Relaxed structures: H8N2ClF

Hydrostatic pressure was applied to H8N2ClF. The atoms and the lattice relaxed at each pressure.

H8N2ClF (F-43m), unstable to distortion according to a learned potential, relaxed in WC (Quantum ESPRESSO):
{"group": "F-43m", "cell": {"a": 7.151}, "sites": [["Cl", "4d", 0.25, 0.25, 0.75], ["F", "4c", 0.25, 0.25, 0.25], ["H", "16e", 0.0848, 0.0848, 0.9152], ["H", "16e", 0.0853, 0.0853, 0.4147], ["N", "4a", 0, 0, 0], ["N", "4b", 0, 0, 0.5]]}

H8N2ClF (F-43m), unstable to distortion according to a learned potential, relaxed in BEEF-vdW (VASP):
{"group": "F-43m", "cell": {"a": 7.428}, "sites": [["Cl", "4d", 0.25, 0.25, 0.75], ["F", "4c", 0.25, 0.25, 0.25], ["H", "16e", 0.08, 0.08, 0.92], ["H", "16e", 0.0802, 0.0802, 0.4198], ["N", "4a", 0, 0, 0], ["N", "4b", 0, 0, 0.5]]}

H8N2ClF (F-43m), at 2.5 GPa, relaxed in HSE06 (VASP):
{"group": "F-43m", "cell": {"a": 7.095}, "sites": [["Cl", "4d", 0.25, 0.25, 0.75], ["F", "4c", 0.25, 0.25, 0.25], ["H", "16e", 0.0837, 0.0837, 0.9163], ["H", "16e", 0.0842, 0.0842, 0.4158], ["N", "4a", 0, 0, 0], ["N", "4b", 0, 0, 0.5]]}

H8N2ClF (F-43m), at 2.5 GPa, relaxed in PBEsol (GPAW):
{"group": "F-43m", "cell": {"a": 6.975}, "sites": [["Cl", "4d", 0.25, 0.25, 0.75], ["F", "4c", 0.25, 0.25, 0.25], ["H", "16e", 0.0865, 0.0865, 0.9135], ["H", "16e", 0.0872, 0.0872, 0.4128], ["N", "4a", 0, 0, 0], ["N", "4b", 0, 0, 0.5]]}

H8N2ClF (F-43m), at 2.5 GPa, relaxed in r2SCAN (VASP):
{"group": "F-43m", "cell": {"a": 7.032}, "sites": [["Cl", "4d", 0.25, 0.25, 0.75], ["F", "4c", 0.25, 0.25, 0.25], ["H", "16e", 0.0846, 0.0846, 0.9154], ["H", "16e", 0.0852, 0.0852, 0.4148], ["N", "4a", 0, 0, 0], ["N", "4b", 0, 0, 0.5]]}

H8N2ClF (F-43m), at 2.5 GPa, relaxed in WC (Quantum ESPRESSO):
{"group": "F-43m", "cell": {"a": 7.0}, "sites": [["Cl", "4d", 0.25, 0.25, 0.75], ["F", "4c", 0.25, 0.25, 0.25], ["H", "16e", 0.0866, 0.0866, 0.9134], ["H", "16e", 0.0872, 0.0872, 0.4128], ["N", "4a", 0, 0, 0], ["N", "4b", 0, 0, 0.5]]}

H8N2ClF (F-43m), at 2.5 GPa, relaxed in BEEF-vdW (VASP):
{"group": "F-43m", "cell": {"a": 7.222}, "sites": [["Cl", "4d", 0.25, 0.25, 0.75], ["F", "4c", 0.25, 0.25, 0.25], ["H", "16e", 0.0822, 0.0822, 0.9178], ["H", "16e", 0.0825, 0.0825, 0.4175], ["N", "4a", 0, 0, 0], ["N", "4b", 0, 0, 0.5]]}

H8N2ClF (F-43m), at 2.5 GPa, relaxed in MS2 (GPAW):
{"group": "F-43m", "cell": {"a": 7.075}, "sites": [["Cl", "4d", 0.25, 0.25, 0.75], ["F", "4c", 0.25, 0.25, 0.25], ["H", "16e", 0.0838, 0.0838, 0.9162], ["H", "16e", 0.0846, 0.0846, 0.4154], ["N", "4a", 0, 0, 0], ["N", "4b", 0, 0, 0.5]]}

H8N2ClF (F-43m), at 5 GPa, relaxed in HSE06 (VASP):
{"group": "F-43m", "cell": {"a": 6.97}, "sites": [["Cl", "4d", 0.25, 0.25, 0.75], ["F", "4c", 0.25, 0.25, 0.25], ["H", "16e", 0.0851, 0.0851, 0.9149], ["H", "16e", 0.0857, 0.0857, 0.4143], ["N", "4a", 0, 0, 0], ["N", "4b", 0, 0, 0.5]]}

H8N2ClF (F-43m), at 5 GPa, relaxed in PBEsol (GPAW):
{"group": "F-43m", "cell": {"a": 6.868}, "sites": [["Cl", "4d", 0.25, 0.25, 0.75], ["F", "4c", 0.25, 0.25, 0.25], ["H", "16e", 0.0877, 0.0877, 0.9123], ["H", "16e", 0.0886, 0.0886, 0.4114], ["N", "4a", 0, 0, 0], ["N", "4b", 0, 0, 0.5]]}

H8N2ClF (F-43m), at 5 GPa, relaxed in r2SCAN (VASP):
{"group": "F-43m", "cell": {"a": 6.92}, "sites": [["Cl", "4d", 0.25, 0.25, 0.75], ["F", "4c", 0.25, 0.25, 0.25], ["H", "16e", 0.0859, 0.0859, 0.9141], ["H", "16e", 0.0866, 0.0866, 0.4134], ["N", "4a", 0, 0, 0], ["N", "4b", 0, 0, 0.5]]}

H8N2ClF (F-43m), at 5 GPa, relaxed in WC (Quantum ESPRESSO):
{"group": "F-43m", "cell": {"a": 6.888}, "sites": [["Cl", "4d", 0.25, 0.25, 0.75], ["F", "4c", 0.25, 0.25, 0.25], ["H", "16e", 0.0879, 0.0879, 0.9121], ["H", "16e", 0.0887, 0.0887, 0.4113], ["N", "4a", 0, 0, 0], ["N", "4b", 0, 0, 0.5]]}

H8N2ClF (F-43m), at 5 GPa, relaxed in BEEF-vdW (VASP):
{"group": "F-43m", "cell": {"a": 7.075}, "sites": [["Cl", "4d", 0.25, 0.25, 0.75], ["F", "4c", 0.25, 0.25, 0.25], ["H", "16e", 0.0838, 0.0838, 0.9162], ["H", "16e", 0.0843, 0.0843, 0.4157], ["N", "4a", 0, 0, 0], ["N", "4b", 0, 0, 0.5]]}

H8N2ClF (F-43m), at 5 GPa, relaxed in MS2 (GPAW):
{"group": "F-43m", "cell": {"a": 6.958}, "sites": [["Cl", "4d", 0.25, 0.25, 0.75], ["F", "4c", 0.25, 0.25, 0.25], ["H", "16e", 0.0851, 0.0851, 0.9149], ["H", "16e", 0.086, 0.086, 0.414], ["N", "4a", 0, 0, 0], ["N", "4b", 0, 0, 0.5]]}

H8N2ClF (F-43m), at 7.5 GPa, relaxed in HSE06 (VASP):
{"group": "F-43m", "cell": {"a": 6.871}, "sites": [["Cl", "4d", 0.25, 0.25, 0.75], ["F", "4c", 0.25, 0.25, 0.25], ["H", "16e", 0.0862, 0.0862, 0.9138], ["H", "16e", 0.0869, 0.0869, 0.4131], ["N", "4a", 0, 0, 0], ["N", "4b", 0, 0, 0.5]]}

H8N2ClF (F-43m), at 7.5 GPa, relaxed in PBEsol (GPAW):
{"group": "F-43m", "cell": {"a": 6.781}, "sites": [["Cl", "4d", 0.25, 0.25, 0.75], ["F", "4c", 0.25, 0.25, 0.25], ["H", "16e", 0.0887, 0.0887, 0.9113], ["H", "16e", 0.0898, 0.0898, 0.4102], ["N", "4a", 0, 0, 0], ["N", "4b", 0, 0, 0.5]]}

H8N2ClF (F-43m), at 7.5 GPa, relaxed in r2SCAN (VASP):
{"group": "F-43m", "cell": {"a": 6.83}, "sites": [["Cl", "4d", 0.25, 0.25, 0.75], ["F", "4c", 0.25, 0.25, 0.25], ["H", "16e", 0.0869, 0.0869, 0.9131], ["H", "16e", 0.0878, 0.0878, 0.4122], ["N", "4a", 0, 0, 0], ["N", "4b", 0, 0, 0.5]]}

H8N2ClF (F-43m), at 7.5 GPa, relaxed in WC (Quantum ESPRESSO):
{"group": "F-43m", "cell": {"a": 6.797}, "sites": [["Cl", "4d", 0.25, 0.25, 0.75], ["F", "4c", 0.25, 0.25, 0.25], ["H", "16e", 0.0889, 0.0889, 0.9111], ["H", "16e", 0.0899, 0.0899, 0.4101], ["N", "4a", 0, 0, 0], ["N", "4b", 0, 0, 0.5]]}

H8N2ClF (F-43m), at 7.5 GPa, relaxed in BEEF-vdW (VASP):
{"group": "F-43m", "cell": {"a": 6.961}, "sites": [["Cl", "4d", 0.25, 0.25, 0.75], ["F", "4c", 0.25, 0.25, 0.25], ["H", "16e", 0.085, 0.085, 0.915], ["H", "16e", 0.0857, 0.0857, 0.4143], ["N", "4a", 0, 0, 0], ["N", "4b", 0, 0, 0.5]]}

H8N2ClF (F-43m), at 7.5 GPa, relaxed in MS2 (GPAW):
{"group": "F-43m", "cell": {"a": 6.863}, "sites": [["Cl", "4d", 0.25, 0.25, 0.75], ["F", "4c", 0.25, 0.25, 0.25], ["H", "16e", 0.0861, 0.0861, 0.9139], ["H", "16e", 0.0872, 0.0872, 0.4128], ["N", "4a", 0, 0, 0], ["N", "4b", 0, 0, 0.5]]}
